Relaxed structures from a DFT study of an adlayer of CH3CH(CH2)CH3 on Al-terminated γ-TiAl(110)

They can include metastable forms and reference structures, such as a clean host or a free molecule. Learned potentials proposed many of the starting structures, and made any amorphous part.

A slab (Al48C12H27Ti36), relaxed in rev-vdW-DF2 with the first 48 atoms held:
123
Lattice="12.1905 0 0 -4.0635 11.2331 0 0 0 27.5" pbc="T T F"
Al 0 1.404 6
Al 4.064 1.404 6
Al 8.127 1.404 6
Al 0 4.212 6
Al 4.064 4.212 6
Al 8.127 4.212 6
Al 0 7.021 6
Al 4.064 7.021 6
Al 8.127 7.021 6
Al 0 9.829 6
Al 4.064 9.829 6
Al 8.127 9.829 6
Ti 2.032 0 7.404
Ti 6.095 0 7.404
Ti 10.159 0 7.404
Ti 2.032 2.808 7.404
Ti 6.095 2.808 7.404
Ti 10.159 2.808 7.404
Ti -2.032 5.617 7.404
Ti 2.032 5.617 7.404
Ti 6.095 5.617 7.404
Ti -2.032 8.425 7.404
Ti 2.032 8.425 7.404
Ti 6.095 8.425 7.404
Al 0 1.404 8.808
Al 4.064 1.404 8.808
Al 8.127 1.404 8.808
Al 0 4.212 8.808
Al 4.064 4.212 8.808
Al 8.127 4.212 8.808
Al 0 7.021 8.808
Al 4.064 7.021 8.808
Al 8.127 7.021 8.808
Al 0 9.829 8.808
Al 4.064 9.829 8.808
Al 8.127 9.829 8.808
Ti 2.032 0 10.212
Ti 6.095 0 10.212
Ti 10.159 0 10.212
Ti 2.032 2.808 10.212
Ti 6.095 2.808 10.212
Ti 10.159 2.808 10.212
Ti -2.032 5.617 10.212
Ti 2.032 5.617 10.212
Ti 6.095 5.617 10.212
Ti -2.032 8.425 10.212
Ti 2.032 8.425 10.212
Ti 6.095 8.425 10.212
Al 0.008 1.436 11.632
Al 4.069 1.414 11.646
Al 8.119 1.365 11.607
Al -0.006 4.221 11.64
Al 8.125 4.203 11.615
Al -0.002 7.015 11.633
Al 8.139 7.028 11.604
Al -0.001 9.827 11.632
Al 4.053 9.795 11.64
Al 8.144 9.846 11.607
Al 4.072 4.233 11.661
Al 4.046 7.012 11.704
Ti 2.014 0.052 13.026
Ti 6.155 2.774 13.016
Ti 10.084 2.797 13.012
Ti 6.171 5.613 13.015
Ti 10.103 5.602 13.047
Ti -2.042 8.447 13.029
Ti 6.139 8.431 12.993
Ti 6.133 11.227 12.989
Ti 2.045 2.884 13.103
Ti 2.028 11.167 13.071
Ti 1.974 5.631 13.179
Ti 1.958 8.39 13.164
Al 8.147 1.31 14.308
Al -0.031 1.43 14.348
Al 8.154 7.049 14.344
Al 4.177 9.779 14.33
Al 8.144 9.85 14.329
Al -0.096 9.875 14.345
Al 4.082 1.431 14.357
Al -0.139 4.173 14.351
Al 4.245 4.242 14.378
Al -0.202 7.01 14.389
Al 8.145 4.212 14.702
H 2.46 6.114 15.149
C 1.758 7.008 15.162
Al 5.343 7.068 15.177
H 2.437 7.919 15.16
H -0.041 6.951 16.495
C 1.084 6.984 16.593
H 7.038 3.222 16.744
C 7.923 3.886 16.686
H 9.591 2.502 16.756
H 1.197 4.81 16.8
H -1.707 4.851 16.849
H 1.093 9.159 16.824
H 5.846 9.772 16.821
H 7.773 8.053 17.06
H 7.628 4.825 17.192
C 5.135 6.997 17.171
C 9.113 3.251 17.423
C 1.44 5.719 17.374
H 4.05 7.051 17.367
C 1.366 8.255 17.392
H 5.429 5.967 17.451
H 2.517 5.689 17.597
H 2.435 8.332 17.637
C 10.171 4.305 17.756
C 5.472 9.456 17.81
H 4.379 9.603 17.817
C 7.373 7.83 18.067
C 5.853 8.002 18.099
H -1.125 3.852 18.212
H 0.886 5.685 18.324
H 7.67 6.802 18.324
H 0.795 8.253 18.333
H 7.954 1.709 18.449
H 9.764 5.047 18.465
H 5.904 10.137 18.56
C 8.672 2.509 18.69
H 7.867 8.516 18.773
H 5.526 7.778 19.134
H 9.531 2.05 19.209
H 8.18 3.201 19.393

A slab (Al48C12H27Ti36), relaxed in rev-vdW-DF2 with the first 48 atoms held:
123
Lattice="12.1905 0 0 -4.0635 11.2331 0 0 0 27.5" pbc="T T F"
Al 0 1.404 6
Al 4.064 1.404 6
Al 8.127 1.404 6
Al 0 4.212 6
Al 4.064 4.212 6
Al 8.127 4.212 6
Al 0 7.021 6
Al 4.064 7.021 6
Al 8.127 7.021 6
Al 0 9.829 6
Al 4.064 9.829 6
Al 8.127 9.829 6
Ti 2.032 0 7.404
Ti 6.095 0 7.404
Ti 10.159 0 7.404
Ti 2.032 2.808 7.404
Ti 6.095 2.808 7.404
Ti 10.159 2.808 7.404
Ti -2.032 5.617 7.404
Ti 2.032 5.617 7.404
Ti 6.095 5.617 7.404
Ti -2.032 8.425 7.404
Ti 2.032 8.425 7.404
Ti 6.095 8.425 7.404
Al 0 1.404 8.808
Al 4.064 1.404 8.808
Al 8.127 1.404 8.808
Al 0 4.212 8.808
Al 4.064 4.212 8.808
Al 8.127 4.212 8.808
Al 0 7.021 8.808
Al 4.064 7.021 8.808
Al 8.127 7.021 8.808
Al 0 9.829 8.808
Al 4.064 9.829 8.808
Al 8.127 9.829 8.808
Ti 2.032 0 10.212
Ti 6.095 0 10.212
Ti 10.159 0 10.212
Ti 2.032 2.808 10.212
Ti 6.095 2.808 10.212
Ti 10.159 2.808 10.212
Ti -2.032 5.617 10.212
Ti 2.032 5.617 10.212
Ti 6.095 5.617 10.212
Ti -2.032 8.425 10.212
Ti 2.032 8.425 10.212
Ti 6.095 8.425 10.212
Al 0.007 1.436 11.631
Al 4.069 1.415 11.646
Al 8.119 1.365 11.609
Al -0.007 4.223 11.639
Al 8.126 4.2 11.612
Al -0.002 7.016 11.633
Al 8.138 7.029 11.603
Al -0.001 9.827 11.632
Al 4.054 9.795 11.645
Al 8.142 9.848 11.606
Al 4.071 4.231 11.659
Al 4.047 7.01 11.705
Ti 2.013 0.053 13.025
Ti 6.16 2.772 13.021
Ti 10.083 2.797 13.012
Ti 6.175 5.605 13.01
Ti 10.099 5.603 13.042
Ti 6.135 8.432 12.994
Ti -2.048 8.451 13.028
Ti 6.13 11.231 12.998
Ti 2.041 2.887 13.102
Ti 2.028 11.169 13.07
Ti 1.97 5.633 13.184
Ti 1.963 8.39 13.168
Al 8.142 1.318 14.328
Al -0.029 1.431 14.342
Al -0.144 4.179 14.346
Al 8.139 7.047 14.346
Al 4.177 9.787 14.345
Al -0.096 9.877 14.341
Al 8.145 9.853 14.324
Al 4.083 1.432 14.358
Al 4.24 4.236 14.372
Al -0.212 7.014 14.383
Al 8.189 4.201 14.713
Al 5.246 7.028 15.125
H 2.425 6.102 15.185
C 1.738 7.005 15.173
H 2.425 7.91 15.166
H -0.087 7.085 16.471
C 1.035 7.022 16.59
H 8.124 1.896 16.741
H 10.425 2.877 16.707
C 7.923 4.054 16.712
H 6.831 4.191 16.832
H 0.976 4.844 16.794
H 6.959 9.025 16.779
H 1.182 9.189 16.828
C 5.05 6.998 17.115
H 8.401 4.924 17.206
C 8.364 2.763 17.411
C 1.266 5.733 17.378
H 4.067 6.555 17.35
C 1.406 8.269 17.392
H 5.79 6.248 17.462
H 4.581 9.083 17.484
H 2.327 5.618 17.644
H 2.481 8.274 17.618
C 9.873 2.74 17.651
C 6.677 8.812 17.823
C 5.239 8.299 17.915
H 10.199 1.789 18.101
H 7.382 8.058 18.213
H 10.161 3.558 18.332
H 0.675 5.741 18.306
H 0.849 8.3 18.34
H 6.813 9.739 18.402
H 6.511 2.473 18.529
C 7.595 2.514 18.713
H 7.9 1.567 19.188
H 7.784 3.331 19.43
C 4.844 8.108 19.385
H 3.804 7.76 19.483
H 5.492 7.351 19.856
H 4.945 9.045 19.955

A slab (Al48C12H27Ti36), relaxed in rev-vdW-DF2 with the first 48 atoms held:
123
Lattice="12.1905 0 0 -4.0635 11.2331 0 0 0 27.5" pbc="T T F"
Al 0 1.404 6
Al 4.064 1.404 6
Al 8.127 1.404 6
Al 0 4.212 6
Al 4.064 4.212 6
Al 8.127 4.212 6
Al 0 7.021 6
Al 4.064 7.021 6
Al 8.127 7.021 6
Al 0 9.829 6
Al 4.064 9.829 6
Al 8.127 9.829 6
Ti 2.032 0 7.404
Ti 6.095 0 7.404
Ti 10.159 0 7.404
Ti 2.032 2.808 7.404
Ti 6.095 2.808 7.404
Ti 10.159 2.808 7.404
Ti -2.032 5.617 7.404
Ti 2.032 5.617 7.404
Ti 6.095 5.617 7.404
Ti -2.032 8.425 7.404
Ti 2.032 8.425 7.404
Ti 6.095 8.425 7.404
Al 0 1.404 8.808
Al 4.064 1.404 8.808
Al 8.127 1.404 8.808
Al 0 4.212 8.808
Al 4.064 4.212 8.808
Al 8.127 4.212 8.808
Al 0 7.021 8.808
Al 4.064 7.021 8.808
Al 8.127 7.021 8.808
Al 0 9.829 8.808
Al 4.064 9.829 8.808
Al 8.127 9.829 8.808
Ti 2.032 0 10.212
Ti 6.095 0 10.212
Ti 10.159 0 10.212
Ti 2.032 2.808 10.212
Ti 6.095 2.808 10.212
Ti 10.159 2.808 10.212
Ti -2.032 5.617 10.212
Ti 2.032 5.617 10.212
Ti 6.095 5.617 10.212
Ti -2.032 8.425 10.212
Ti 2.032 8.425 10.212
Ti 6.095 8.425 10.212
Al 0.008 1.428 11.63
Al 4.062 1.406 11.648
Al 8.128 1.379 11.638
Al 0.004 4.241 11.617
Al 8.129 4.19 11.615
Al 0.006 7.029 11.627
Al 8.132 7.013 11.608
Al 0.001 9.835 11.634
Al 4.058 9.807 11.65
Al 8.133 9.829 11.6
Al 4.061 4.223 11.651
Al 4.044 7.018 11.693
Ti 1.971 0.034 13.018
Ti 10.169 2.801 13.006
Ti 6.134 5.591 13.011
Ti 10.127 5.608 13.027
Ti -2.052 8.445 13.023
Ti 6.129 8.421 13.003
Ti 6.156 11.225 13.014
Ti 6.13 2.768 13.051
Ti 2.004 2.882 13.066
Ti 2.043 11.177 13.105
Ti 1.996 5.65 13.174
Ti 1.971 8.415 13.172
Al -0.096 4.222 14.298
Al 8.143 4.187 14.346
Al 8.129 9.806 14.318
Al -0.112 9.884 14.335
Al 4.012 1.421 14.362
Al 8.203 1.364 14.369
Al 4.168 4.214 14.355
Al -0.198 7.035 14.372
Al 8.139 7.011 14.354
Al 4.192 9.799 14.357
Al 0.009 1.411 14.708
Al 5.251 7.06 15.145
H 2.431 6.125 15.183
C 1.738 7.023 15.18
H 2.416 7.932 15.191
H -0.111 7.028 16.449
C 1.01 7.008 16.585
H -1.996 11.023 16.576
C -0.062 1.58 16.721
H 1.022 4.829 16.768
H 1.114 9.178 16.836
H 11.104 1.954 16.916
H 0.625 2.398 17.016
H 7.629 8.001 17.048
H 5.614 9.614 17.017
C 5.028 6.819 17.123
H 7.783 10.721 17.181
H 5.333 5.769 17.302
H 3.945 6.848 17.328
C 1.274 5.72 17.365
C 1.314 8.258 17.409
C 0.218 0.351 17.597
H 2.335 5.638 17.644
C -2.361 11.217 17.597
H 2.373 8.276 17.703
H 2.302 0.812 18.013
C 7.272 7.618 18.022
C 5.313 9.2 17.995
H 7.601 6.571 18.112
C 5.75 7.739 18.126
H 4.221 9.308 18.082
H -2.167 10.318 18.205
H 0.67 5.698 18.285
H 0.7 8.278 18.321
H 7.777 8.206 18.805
H 5.773 9.824 18.775
C 11.919 0.571 19.034
H 10.845 0.808 19.058
H 5.468 7.404 19.145
H 0.268 1.417 19.492
H 8.027 10.915 19.663

A slab (Al48C12H27Ti36), relaxed in rev-vdW-DF2 with the first 48 atoms held:
123
Lattice="12.1905 0 0 -4.0635 11.2331 0 0 0 27.5" pbc="T T F"
Al 0 1.404 6
Al 4.064 1.404 6
Al 8.127 1.404 6
Al 0 4.212 6
Al 4.064 4.212 6
Al 8.127 4.212 6
Al 0 7.021 6
Al 4.064 7.021 6
Al 8.127 7.021 6
Al 0 9.829 6
Al 4.064 9.829 6
Al 8.127 9.829 6
Ti 2.032 0 7.404
Ti 6.095 0 7.404
Ti 10.159 0 7.404
Ti 2.032 2.808 7.404
Ti 6.095 2.808 7.404
Ti 10.159 2.808 7.404
Ti -2.032 5.617 7.404
Ti 2.032 5.617 7.404
Ti 6.095 5.617 7.404
Ti -2.032 8.425 7.404
Ti 2.032 8.425 7.404
Ti 6.095 8.425 7.404
Al 0 1.404 8.808
Al 4.064 1.404 8.808
Al 8.127 1.404 8.808
Al 0 4.212 8.808
Al 4.064 4.212 8.808
Al 8.127 4.212 8.808
Al 0 7.021 8.808
Al 4.064 7.021 8.808
Al 8.127 7.021 8.808
Al 0 9.829 8.808
Al 4.064 9.829 8.808
Al 8.127 9.829 8.808
Ti 2.032 0 10.212
Ti 6.095 0 10.212
Ti 10.159 0 10.212
Ti 2.032 2.808 10.212
Ti 6.095 2.808 10.212
Ti 10.159 2.808 10.212
Ti -2.032 5.617 10.212
Ti 2.032 5.617 10.212
Ti 6.095 5.617 10.212
Ti -2.032 8.425 10.212
Ti 2.032 8.425 10.212
Ti 6.095 8.425 10.212
Al 0.008 1.435 11.631
Al 4.069 1.415 11.646
Al 8.119 1.365 11.609
Al -0.005 4.224 11.639
Al 8.13 4.199 11.612
Al 0 7.017 11.633
Al 8.136 7.03 11.601
Al -0.001 9.827 11.633
Al 4.053 9.795 11.646
Al 8.141 9.847 11.606
Al 4.073 4.23 11.66
Al 4.049 7.008 11.705
Ti 2.011 0.052 13.026
Ti 6.172 2.772 13.03
Ti 10.095 2.795 13.003
Ti 6.183 5.599 13.017
Ti 10.107 5.608 13.031
Ti -2.049 8.449 13.031
Ti 6.134 8.434 12.992
Ti 6.13 11.232 12.996
Ti 2.04 2.886 13.103
Ti 2.028 11.168 13.071
Ti 1.976 5.631 13.182
Ti 1.965 8.389 13.167
Al 8.14 1.318 14.328
Al -0.15 4.18 14.35
Al 8.136 7.049 14.342
Al 4.178 9.784 14.346
Al -0.096 9.875 14.343
Al 8.141 9.853 14.324
Al -0.032 1.434 14.351
Al 4.082 1.428 14.351
Al 4.238 4.235 14.37
Al -0.208 7.011 14.386
Al 8.081 4.205 14.706
Al 5.257 7.024 15.125
H 2.434 6.101 15.176
C 1.747 7.005 15.168
H 2.435 7.909 15.155
H -0.062 7.093 16.486
C 1.06 7.023 16.593
H 8.356 1.928 16.725
H 5.987 2.748 16.737
C 8.396 4.094 16.702
H 9.476 4.319 16.799
H 0.993 4.845 16.793
H 7.026 8.957 16.797
H 1.226 9.189 16.832
C 5.082 6.965 17.116
H 7.861 4.923 17.205
C 8.066 2.772 17.403
C 1.295 5.732 17.375
H 5.814 6.198 17.443
H 4.095 6.532 17.357
C 1.449 8.266 17.392
H 4.651 9.052 17.514
H 2.359 5.61 17.626
H 2.527 8.262 17.605
C 6.566 2.641 17.669
C 6.744 8.741 17.841
C 5.298 8.252 17.933
H 6.316 1.665 18.114
H 7.437 7.972 18.223
H 0.718 5.741 18.312
H 0.904 8.299 18.347
H 6.233 3.43 18.364
H 6.898 9.661 18.427
H 9.955 2.609 18.485
C 8.874 2.574 18.69
H 8.645 1.606 19.166
H 8.641 3.372 19.414
C 4.905 8.05 19.401
H 3.858 7.723 19.5
H 5.54 7.275 19.861
H 5.027 8.978 19.983

A slab (Al48C16H36Ti36), relaxed in rev-vdW-DF2 with the first 48 atoms held:
136
Lattice="12.1905 0 0 -4.0635 11.2331 0 0 0 27.5" pbc="T T F"
Al 0 1.404 6
Al 4.064 1.404 6
Al 8.127 1.404 6
Al 0 4.212 6
Al 4.064 4.212 6
Al 8.127 4.212 6
Al 0 7.021 6
Al 4.064 7.021 6
Al 8.127 7.021 6
Al 0 9.829 6
Al 4.064 9.829 6
Al 8.127 9.829 6
Ti 2.032 0 7.404
Ti 6.095 0 7.404
Ti 10.159 0 7.404
Ti 2.032 2.808 7.404
Ti 6.095 2.808 7.404
Ti 10.159 2.808 7.404
Ti -2.032 5.617 7.404
Ti 2.032 5.617 7.404
Ti 6.095 5.617 7.404
Ti -2.032 8.425 7.404
Ti 2.032 8.425 7.404
Ti 6.095 8.425 7.404
Al 0 1.404 8.808
Al 4.064 1.404 8.808
Al 8.127 1.404 8.808
Al 0 4.212 8.808
Al 4.064 4.212 8.808
Al 8.127 4.212 8.808
Al 0 7.021 8.808
Al 4.064 7.021 8.808
Al 8.127 7.021 8.808
Al 0 9.829 8.808
Al 4.064 9.829 8.808
Al 8.127 9.829 8.808
Ti 2.032 0 10.212
Ti 6.095 0 10.212
Ti 10.159 0 10.212
Ti 2.032 2.808 10.212
Ti 6.095 2.808 10.212
Ti 10.159 2.808 10.212
Ti -2.032 5.617 10.212
Ti 2.032 5.617 10.212
Ti 6.095 5.617 10.212
Ti -2.032 8.425 10.212
Ti 2.032 8.425 10.212
Ti 6.095 8.425 10.212
Al 0.012 1.426 11.634
Al 8.119 1.381 11.633
Al 0.006 4.244 11.632
Al 4.062 4.215 11.617
Al 8.118 4.184 11.61
Al 4.062 7.023 11.623
Al 8.114 7.015 11.605
Al -0.001 9.808 11.641
Al 4.06 9.826 11.637
Al 8.125 9.842 11.598
Al 4.056 1.4 11.659
Al 0.018 7.022 11.689
Ti 2.009 0.028 13.033
Ti 10.205 0.011 13.029
Ti 6.097 2.763 13.036
Ti 10.163 2.805 13.028
Ti 6.119 5.584 13.021
Ti 10.104 5.603 12.994
Ti -2.083 8.438 12.986
Ti 6.123 8.444 13.028
Ti 2.013 2.875 13.07
Ti 2.093 5.635 13.148
Ti 1.997 11.161 13.106
Ti 2.088 8.406 13.164
Al 8.139 1.382 14.349
Al 4.152 4.185 14.293
Al 8.117 4.188 14.327
Al -0.104 4.28 14.312
Al -0.13 9.776 14.331
Al 8.127 9.824 14.305
Al 4.161 9.861 14.338
Al 4.262 7.016 14.371
Al 8.11 7.013 14.352
Al 0.057 1.435 14.764
Al 3.954 1.389 14.775
H 1.613 6.091 15.123
Al -1.18 7.038 15.115
C 2.313 6.987 15.147
H 1.637 7.899 15.168
H 4.128 6.933 16.461
H 9.918 0.108 16.608
H 9.876 2.742 16.606
H 6.264 2.858 16.56
C 3.003 6.934 16.57
H 6.303 0.23 16.727
H 2.928 4.752 16.715
C 0.206 1.471 16.791
C 3.792 1.468 16.804
H -2.905 9.058 16.789
H 2.984 9.095 16.859
H 0.875 0.62 17.02
H 3.091 2.309 16.971
H 0.81 2.377 16.993
H 3.212 0.559 17.059
C -1.028 6.995 17.108
C 2.692 5.641 17.322
H -1.802 6.272 17.439
H -0.068 6.516 17.364
C 2.692 8.178 17.394
H -0.514 9.072 17.449
C 10.368 0.169 17.613
C 10.323 2.692 17.613
C 5.789 2.869 17.555
H 5.155 3.77 17.608
H 1.624 5.583 17.581
H 1.614 8.244 17.596
C 5.871 0.359 17.735
C 11.199 1.446 17.755
C 4.973 1.595 17.778
H -1.279 3.614 17.757
C -2.608 8.848 17.83
H 6.925 10.501 17.751
C -1.18 8.306 17.901
H 1.232 10.683 17.97
H 8.869 8.113 18.24
H 9.502 2.694 18.349
H 6.586 2.972 18.309
H 3.275 5.588 18.254
H 9.551 0.137 18.353
H 3.227 8.155 18.355
H -2.713 9.782 18.404
H 6.702 0.434 18.456
H 11.607 1.454 18.788
H 4.552 1.654 18.803
H 0.272 7.758 19.45
C -0.762 8.126 19.365
H -1.417 7.391 19.86
H -0.832 9.074 19.922

A slab (Al48C16H36Ti36), relaxed in rev-vdW-DF2 with the first 48 atoms held:
136
Lattice="12.1905 0 0 -4.0635 11.2331 0 0 0 27.5" pbc="T T F"
Al 0 1.404 6
Al 4.064 1.404 6
Al 8.127 1.404 6
Al 0 4.212 6
Al 4.064 4.212 6
Al 8.127 4.212 6
Al 0 7.021 6
Al 4.064 7.021 6
Al 8.127 7.021 6
Al 0 9.829 6
Al 4.064 9.829 6
Al 8.127 9.829 6
Ti 2.032 0 7.404
Ti 6.095 0 7.404
Ti 10.159 0 7.404
Ti 2.032 2.808 7.404
Ti 6.095 2.808 7.404
Ti 10.159 2.808 7.404
Ti -2.032 5.617 7.404
Ti 2.032 5.617 7.404
Ti 6.095 5.617 7.404
Ti -2.032 8.425 7.404
Ti 2.032 8.425 7.404
Ti 6.095 8.425 7.404
Al 0 1.404 8.808
Al 4.064 1.404 8.808
Al 8.127 1.404 8.808
Al 0 4.212 8.808
Al 4.064 4.212 8.808
Al 8.127 4.212 8.808
Al 0 7.021 8.808
Al 4.064 7.021 8.808
Al 8.127 7.021 8.808
Al 0 9.829 8.808
Al 4.064 9.829 8.808
Al 8.127 9.829 8.808
Ti 2.032 0 10.212
Ti 6.095 0 10.212
Ti 10.159 0 10.212
Ti 2.032 2.808 10.212
Ti 6.095 2.808 10.212
Ti 10.159 2.808 10.212
Ti -2.032 5.617 10.212
Ti 2.032 5.617 10.212
Ti 6.095 5.617 10.212
Ti -2.032 8.425 10.212
Ti 2.032 8.425 10.212
Ti 6.095 8.425 10.212
Al 0.011 1.439 11.636
Al 4.062 1.413 11.646
Al 8.127 1.367 11.619
Al -0.004 4.236 11.625
Al 8.124 4.189 11.626
Al 0.003 7.019 11.629
Al 8.135 7.02 11.6
Al 0.001 9.832 11.627
Al 4.054 9.807 11.641
Al 8.14 9.834 11.591
Al 4.068 4.229 11.658
Al 4.044 7.015 11.699
Ti 1.99 0.039 13.004
Ti 6.134 2.765 13.034
Ti 10.132 2.796 13.018
Ti 6.159 5.604 13.007
Ti 10.099 5.597 13.041
Ti -2.04 8.44 13.009
Ti 6.128 8.431 12.982
Ti 6.172 11.228 13.006
Ti 2.02 2.891 13.082
Ti 2.022 11.177 13.093
Ti 1.991 5.642 13.179
Ti 1.962 8.408 13.162
Al 8.195 1.316 14.324
Al -0.123 4.209 14.312
Al 8.148 7.041 14.335
Al 4.184 9.794 14.33
Al 8.145 9.808 14.293
Al -0.114 9.879 14.335
Al 4.017 1.428 14.374
Al 4.226 4.234 14.378
Al -0.201 7.021 14.375
Al -0.001 1.396 14.708
Al 8.136 4.209 14.687
H 2.454 6.136 15.157
C 1.75 7.028 15.163
Al 5.322 7.07 15.161
H 2.423 7.942 15.167
H -0.069 6.958 16.471
C 1.054 7.001 16.584
H -2.308 10.536 16.59
C 0.076 1.52 16.732
H 7.032 3.175 16.716
C 7.849 3.922 16.668
H 2.226 1.76 16.829
H 1.169 4.828 16.794
H 10.354 5.072 16.82
H 1.044 9.177 16.811
H 5.88 9.775 16.797
H 9.603 2.68 16.888
H -0.291 2.538 16.961
H 11.503 0.831 17.145
H 7.436 4.847 17.114
C 5.056 7.025 17.148
H 7.732 7.998 17.122
H 3.968 7.118 17.303
C 1.422 1.294 17.438
C 1.406 5.738 17.37
C 1.309 8.276 17.388
C 9.057 3.441 17.483
H 5.306 5.99 17.451
H 2.481 5.708 17.604
C -2.323 11.037 17.572
H 2.37 8.361 17.663
H 4.365 9.662 17.727
C 10.025 4.594 17.759
C 5.452 9.48 17.77
H -1.341 10.875 18.047
C 7.286 7.795 18.114
C 5.773 8.018 18.089
H -3.087 10.538 18.193
H -1.274 4.248 18.305
H 0.843 5.704 18.314
H 0.712 8.271 18.312
H 9.534 5.37 18.372
H 7.534 6.759 18.387
H 5.872 10.156 18.533
H 7.98 1.906 18.604
H 1.27 3.047 18.739
C 1.449 1.964 18.818
C 8.637 2.769 18.796
H 7.777 8.466 18.836
H 5.402 7.818 19.114
H 2.42 1.815 19.319
H 9.514 2.412 19.362
H 8.084 3.477 19.435
H 0.664 1.54 19.467

A slab (Al48C16H36Ti36), relaxed in rev-vdW-DF2 with the first 48 atoms held:
136
Lattice="12.1905 0 0 -4.0635 11.2331 0 0 0 27.5" pbc="T T F"
Al 0 1.404 6
Al 4.064 1.404 6
Al 8.127 1.404 6
Al 0 4.212 6
Al 4.064 4.212 6
Al 8.127 4.212 6
Al 0 7.021 6
Al 4.064 7.021 6
Al 8.127 7.021 6
Al 0 9.829 6
Al 4.064 9.829 6
Al 8.127 9.829 6
Ti 2.032 0 7.404
Ti 6.095 0 7.404
Ti 10.159 0 7.404
Ti 2.032 2.808 7.404
Ti 6.095 2.808 7.404
Ti 10.159 2.808 7.404
Ti -2.032 5.617 7.404
Ti 2.032 5.617 7.404
Ti 6.095 5.617 7.404
Ti -2.032 8.425 7.404
Ti 2.032 8.425 7.404
Ti 6.095 8.425 7.404
Al 0 1.404 8.808
Al 4.064 1.404 8.808
Al 8.127 1.404 8.808
Al 0 4.212 8.808
Al 4.064 4.212 8.808
Al 8.127 4.212 8.808
Al 0 7.021 8.808
Al 4.064 7.021 8.808
Al 8.127 7.021 8.808
Al 0 9.829 8.808
Al 4.064 9.829 8.808
Al 8.127 9.829 8.808
Ti 2.032 0 10.212
Ti 6.095 0 10.212
Ti 10.159 0 10.212
Ti 2.032 2.808 10.212
Ti 6.095 2.808 10.212
Ti 10.159 2.808 10.212
Ti -2.032 5.617 10.212
Ti 2.032 5.617 10.212
Ti 6.095 5.617 10.212
Ti -2.032 8.425 10.212
Ti 2.032 8.425 10.212
Ti 6.095 8.425 10.212
Al 0.01 1.44 11.637
Al 4.062 1.411 11.642
Al 8.127 1.365 11.616
Al -0.004 4.237 11.629
Al 8.125 4.189 11.623
Al 0.003 7.019 11.629
Al 8.136 7.02 11.6
Al -0.002 9.832 11.63
Al 4.055 9.805 11.642
Al 8.142 9.833 11.591
Al 4.068 4.228 11.655
Al 4.044 7.014 11.699
Ti 1.985 0.043 13.01
Ti 6.135 2.761 13.027
Ti 10.129 2.797 13.015
Ti 6.161 5.601 12.999
Ti 10.097 5.597 13.041
Ti -2.042 8.44 13.013
Ti 6.131 8.429 12.987
Ti 6.17 11.226 13
Ti 2.02 2.893 13.084
Ti 2.023 11.174 13.092
Ti 1.994 5.643 13.184
Ti 1.959 8.407 13.166
Al 8.196 1.312 14.319
Al -0.126 4.209 14.32
Al 8.144 7.036 14.339
Al 4.186 9.791 14.332
Al 8.148 9.807 14.296
Al -0.119 9.882 14.34
Al 4.029 1.426 14.36
Al 4.229 4.233 14.367
Al -0.203 7.019 14.375
Al -0.009 1.426 14.701
Al 8.132 4.205 14.681
H 2.441 6.137 15.175
C 1.743 7.032 15.17
Al 5.306 7.047 15.15
H 2.42 7.943 15.171
H -0.091 7.013 16.462
C 1.033 7.023 16.585
H 1.92 0.171 16.653
C 0.024 1.227 16.718
H 2.371 2.655 16.672
H 7.013 3.14 16.684
C 7.85 3.865 16.655
H 9.585 2.583 16.802
H 1.076 4.85 16.798
H 10.368 4.964 16.848
H 1.085 9.2 16.808
H 5.875 9.68 16.845
H 11.452 0.45 16.922
H 7.468 4.784 17.136
C 5.01 6.949 17.13
H -0.357 2.151 17.191
H 7.702 7.877 17.183
H 3.921 7.049 17.269
C 1.37 0.836 17.354
C 9.054 3.321 17.438
C 1.341 5.751 17.373
H 5.245 5.902 17.406
C 1.314 8.292 17.39
C 2.237 2.071 17.598
H 2.413 5.685 17.611
H 2.374 8.345 17.678
C 10.042 4.442 17.764
C 5.433 9.38 17.812
H 4.351 9.584 17.762
H 3.236 1.8 17.978
C 5.723 7.907 18.108
C 7.23 7.653 18.159
H 1.76 2.731 18.343
H -1.253 4.055 18.278
H 0.773 5.735 18.315
H 0.706 8.307 18.306
H 9.571 5.191 18.424
H 7.452 6.604 18.405
H 7.954 1.748 18.48
H -3.462 10.365 18.481
H 5.861 10.036 18.587
C 1.175 0.054 18.658
C 8.627 2.588 18.715
H 7.718 8.29 18.913
H 5.327 7.692 19.121
H -1.921 11.008 19.11
H 9.499 2.185 19.257
H 0.619 0.66 19.394
H 8.089 3.271 19.393
